Relaxed structures: amorphous Ta62Ge38 oxide

A learned potential made each cell by melting and quenching, and DFT then relaxed it at 0 K.

A cell of the glass, with its volume free (Ge11O67Ta18), relaxed in r2SCAN+rVV10:
96
Lattice="11.078 0 0 0 11.078 0 0 0 11.078" pbc="T T T"
O 2.142 2.359 0.037
Ta 1.813 7.042 0.062
O 6.257 10.537 0.115
O 7.08 2.824 0.284
Ta 7.135 6.648 0.296
O 2.372 5.241 0.454
Ge 5.63 3.81 0.571
O 8.668 5.436 0.795
O 0.036 3.618 0.913
O 6.045 5.368 1.23
O 0.254 6.668 1.234
O 9.004 10.216 1.198
O 2.785 8.01 1.334
Ta 2.461 9.993 1.251
Ge 7.301 9.829 1.367
Ge 1.055 2.179 1.485
Ta 10.317 5.144 1.552
O 7.217 8.083 1.574
O 4.46 3.167 1.687
O 1.727 0.515 1.82
O 10.506 1.389 1.816
Ge 10.176 10.843 2.336
O 3.93 10.131 2.457
O 0.407 9.565 2.582
O 1.909 3.005 2.82
O 6.706 10.639 2.799
O 3.47 5.669 3.037
Ta 3.542 3.85 3.256
O 10.068 5.041 3.364
Ge 5.239 10.109 3.596
O 9.591 7.668 3.659
O 1.364 7.089 3.794
Ge 0.127 8.3 3.82
O 9.503 10.882 3.982
O 7.548 4.934 4.114
O 5.177 3.463 4.235
O 5.562 8.494 4.182
O 7.906 2.086 4.272
Ta 8.918 6.113 4.6
Ta 2.84 6.399 4.824
O 5 0.123 4.941
O 2.707 4.407 5.021
O 10.996 1.844 5.051
Ta 6.803 3.428 5.137
Ta 9.251 1.156 5.278
O 4.69 6.3 5.328
O 0.218 8.88 5.488
O 7.65 7.228 5.639
O 3.082 8.287 5.582
O 1.918 10.938 5.845
Ta 5.865 7.691 5.882
O 9.909 5.412 5.96
Ge 1.776 9.222 6.22
O 6.03 2.139 6.325
O 8.73 2.923 6.412
O 7.94 0.123 6.521
O 2.613 2.437 6.491
Ta 6.009 0.271 6.594
Ta 1.098 1.377 6.576
O 1.916 6.06 6.556
O 6.865 4.74 6.671
O 5.824 9.396 6.68
O 10.241 0.61 7.054
Ta 2.359 4.285 7.108
O 0.379 3.449 7.189
Ta 9.723 4.095 7.462
O 4.175 4.444 7.52
O 5.413 6.869 7.83
O 9.731 8.849 7.856
O 1.713 9.182 7.992
O 9.234 5.823 8.247
Ta 5.895 4.725 8.275
O 5.561 0.515 8.421
O 1.484 0.874 8.408
Ta 9.129 10.653 8.364
O 6.579 3.029 8.696
O 7.514 9.652 8.841
O 2.012 4.209 8.979
Ta 9.813 7.373 9.03
O 4.511 9.373 9.025
O 9.279 3.421 9.208
Ge 4.642 7.654 9.231
O 8.329 0.943 9.449
Ta 1.457 10.36 9.428
Ge 5.986 10.232 9.492
O 10.627 10.597 9.559
O 6.805 5.525 9.722
O 0.407 6.955 9.672
O 3.086 7.042 9.65
Ge 7.85 2.571 9.794
O 4.55 3.997 10.205
O 8.629 7.604 10.398
Ge 2.751 3.871 10.514
O 5.715 7.691 10.594
O 2.941 10.75 10.662
O 1.144 9.115 10.969

A cell of the glass, with its volume free (Ge11O67Ta18), relaxed in r2SCAN+rVV10:
96
Lattice="11.056 0 0 0 11.056 0 0 0 11.056" pbc="T T T"
O 1.134 8.321 0.091
O 5.172 2.398 0.592
O 4.773 8.943 0.583
O 0.112 10.933 0.669
O 8.142 5.793 0.857
O 0.871 5.925 0.871
Ge 3.675 3.23 1.001
Ta 4.388 6.765 0.975
O 3.978 4.945 1.157
Ta 9.574 0.818 1.323
O 7.995 2.028 1.529
O 7.54 8.776 1.794
O 2.912 7.547 1.858
O 5.737 0.055 2.047
Ta 1.033 7.587 2.039
Ta 6.222 1.839 2.075
O 10.222 8.19 2.088
O 10.803 2.081 2.181
O 2.462 2.727 2.158
Ta 5.752 9.154 2.223
O 5.562 7.166 2.341
O 9.161 10.793 2.687
O 4.949 3.153 2.891
Ta 8.875 8.831 3.206
O 1.037 6.11 3.337
Ta 1.214 2.029 3.375
O 1.708 0.218 3.477
O 1.257 8.794 3.549
O 4.582 9.095 3.79
O 7.119 9.811 4.041
O 6.57 1.731 4.053
O 8.7 7.309 4.355
O 0.947 3.475 4.627
O 10.013 9.55 4.634
O 10.854 1.023 4.714
O 3.317 1.781 4.744
Ta 4.538 3.342 4.752
Ta 0.71 10.152 4.76
Ge 7.031 0.287 4.888
O 3.27 4.663 4.87
Ta 1.38 5.366 4.947
O 8.957 3.211 4.97
O 6.16 4.332 5.041
Ge 5.021 9.247 5.44
Ge 9.614 1.763 5.699
Ge 7.654 4.039 5.839
O 10.785 5.812 5.815
O 5.466 11.009 5.771
O 8.364 0.546 5.949
Ge 9.301 6.706 5.88
O 2.161 6.81 5.922
O 6.337 8.44 6.229
O 3.541 9.57 6.326
O 1.775 0.467 6.374
O 0.958 9.168 6.36
Ta 3.777 0.914 6.518
O 4.835 2.449 6.534
O 8.154 5.564 6.462
O 7.41 2.999 7.223
O 9.197 7.931 7.192
O 10.395 1.997 7.266
Ta 2.319 8.171 7.277
Ge 0.918 1.363 7.633
O 2.26 2.553 7.654
O 3.927 7.129 7.685
Ta 6.963 8.511 8.051
O 6.516 6.601 8.186
O 4.026 0.412 8.345
O 7.622 10.31 8.323
O 4.016 4.452 8.428
O 0.884 7.416 8.378
Ge 10.03 7.973 8.822
Ge 7.517 3.481 8.893
O 5.392 8.891 8.937
Ge 2.632 3.598 9.035
Ta 4.826 6.078 8.951
O 2.626 9.297 8.968
O 0.949 0.685 9.202
O 1.321 4.74 9.232
O 10.626 9.538 9.236
O 8.791 4.605 9.309
O 8.228 7.942 9.524
Ge 7.492 0.283 9.736
O 7.831 1.976 9.663
O 6.317 4.544 9.666
O 10.233 6.604 9.936
Ta 4.231 10.24 9.865
Ta 7.821 6.026 10.234
Ta 1.144 6.379 10.17
O 3.233 6.579 10.194
O 5.846 0.089 10.307
Ta 1.078 10.169 10.329
O 2.797 2.83 10.562
O 5.794 6.664 10.625
O 2.845 10.771 11.016
O 8.648 10.946 10.966

A cell of the glass, with its volume free (Ge11O67Ta18), relaxed in r2SCAN+rVV10:
96
Lattice="11.0731 0 0 0 11.0731 0 0 0 11.0731" pbc="T T T"
Ta 5.055 1.955 0.11
O 5.451 8.007 0.298
O 2.973 9.303 0.29
O 10.719 0.874 0.6
O 6.645 3.103 0.738
O 0.601 5.776 0.735
O 9.409 4.214 1.149
O 8.107 6.699 1.077
Ta 7.612 4.659 1.167
O 5.248 0.498 1.442
O 3.963 2.799 1.517
O 0.511 9.615 1.494
O 1.122 3.214 1.609
Ge 0.327 0.237 2.046
Ta 11.045 4.611 2.241
O 1.978 0.759 2.427
Ge 2.504 2.456 2.383
O 7.307 4.708 2.989
O 1.683 5.244 3.109
Ge 5.439 11.068 3.062
O 4.74 5.171 3.215
O 10.379 6.208 3.213
O 6.761 9.925 3.228
O 10.288 0.556 3.34
O 9.38 8.745 3.405
O 10.511 3.465 3.693
O 4.034 10.157 3.667
O 3.062 7.433 3.839
O 6.955 7.179 3.898
O 5.973 1.377 3.996
O 2.743 3.047 4.047
Ta 3.158 5.575 4.133
Ta 6.246 5.491 4.425
Ta 10.576 7.595 4.421
O 0.934 8.945 4.361
Ta 7.777 8.866 4.389
Ge 10.455 1.9 4.477
Ta 2.806 9.155 4.677
O 0.928 1.534 5.253
O 6.167 3.848 5.414
O 4.701 6.314 5.416
O 9.103 1.873 5.529
Ge 5.786 2.141 5.553
O 0.658 6.506 5.637
O 9.062 7.536 5.623
O 8.566 10.23 5.565
O 3.11 4.557 5.859
O 6.302 8.919 5.888
O 4.129 1.831 6.004
Ta 2.359 2.539 5.971
O 2.542 10.573 5.977
O 3.574 8.342 6.279
O 6.858 6.386 6.379
O 0.887 3.736 6.645
O 9.528 5.012 6.682
Ta 8.447 0.52 6.8
O 6.796 1.505 6.806
Ta 5.288 7.692 6.755
Ta 0.26 5.384 7.133
Ta 8.391 6.293 7.468
O 0.628 9.343 7.484
Ge 3.402 4.98 7.579
O 2.013 1.322 7.765
Ta 2.094 10.501 7.799
O 10.015 0.753 7.853
O 3.099 3.305 7.93
O 10.18 7.212 7.893
O 2.087 6.05 7.98
O 4.955 5.566 8.089
O 7.631 10.455 8.174
O 7.617 4.743 8.362
O 5.373 8.066 8.633
Ge 10.702 8.631 8.747
O 3.402 9.636 8.763
O 0.003 5.212 9.087
O 7.956 7.29 9.082
Ge 6.096 4.658 9.212
Ge 2.231 2.528 9.36
O 0.485 2.328 9.564
O 5.261 3.242 9.628
O 9.913 9.839 9.693
O 1.184 10.757 9.748
Ta 10.433 0.799 9.783
Ge 7.413 10.907 9.843
O 0.769 7.999 10.04
O 5.863 0.563 10.082
Ta 4.086 8.354 10.132
O 8.584 1.116 10.154
O 2.334 4.165 10.199
Ta 1.432 5.776 10.173
O 3.168 6.782 10.22
O 3.342 1.574 10.304
O 6.494 5.576 10.689
Ta 7.246 7.628 10.818
O 7.602 9.474 10.881
Ge 1.281 9.476 11.011
